Computed properties of BaSr2Sc3Sn3H3 (R32)

This crystal was derived from BaInSnH (P3m1; itself a constructed crystal) by replacing 66.7% of the Ba by Sr in an ordered pattern, then replacing In by Sc.

How was it computed?
The geometry is from r2SCAN (our DFT code, 500 eV cutoff) under symmetry constraints. Values from PBEsol (our DFT code) and the machine-learned potential MACE-MPA-0 follow a separate relaxation.

Computing times, on virtual CPUs of a shared AMD EPYC server
Method | k-points | One run
r2SCAN (our DFT code) | 5×5×5 | 62 s on 1 CPU
r2SCAN (VASP) | 5×5×5 | not given
PBEsol (our DFT code) | 5×5×5 | 32 s on 1 CPU
MS0 (VASP) | 5×5×5 | not given
rSCAN (VASP) | 5×5×5 | not given
MACE-MPA-0 | n/a | under 1 s on 1 CPU
One run is the wall time to compute the 12-atom cell from scratch, at fixed geometry with those k-points, plus any analysis of its bands, orbitals and charges, which differs between methods.

The cell's proportions changed by 23% as it relaxed. The density of states is a broadened average over interpolated bands, and can be 20% or more from the value at the Fermi level itself.

Where are the atoms?
The crystal is trigonal (R32). Its primitive cell in POSCAR format:
BaSr2Sc3Sn3H3
1.0
-2.4711 -4.28 -4.5951
2.4711 -4.28 4.5951
-4.9422 0 4.5951
H Sc Sn Sr Ba
3 3 3 2 1
Direct
0.66 0.6793 0.0006
0.9994 0.34 0.6793
0.3207 0.0006 0.34
0.4931 0.84 0.173
0.827 0.5069 0.84
0.16 0.173 0.5069
0.4915 0.1714 0.84
0.8286 0.84 0.5085
0.16 0.5085 0.1714
0.9941 0.0059 0.0059
0.326 0.674 0.674
0.66 0.34 0.34

What does the calculation predict?
Property | r2SCAN | PBEsol | MACE-MPA-0
Formation energy (eV/atom) | −0.617 | −0.559 | −0.516
Volume per atom (Å³) | 24.30 | 23.18 | 24.17
Bulk modulus (GPa) | n/a | 48 | n/a
Density of states within 0.4 eV of E_F (states/eV per atom) | 0.37 | 0.47 | n/a
Shear modulus (GPa) | n/a | 27 | n/a
Debye temperature from elasticity (K) | n/a | 275 | n/a
Highest phonon at Γ (cm⁻¹) | n/a | 916 | 948

It has no band gap in r2SCAN, and the states at the Fermi level are mainly Sc d.

What is known of its stability?
At 0 K, PBEsol finds no imaginary vibration at the zone centre, though MACE-MPA-0 finds a vibration that is very soft or unstable.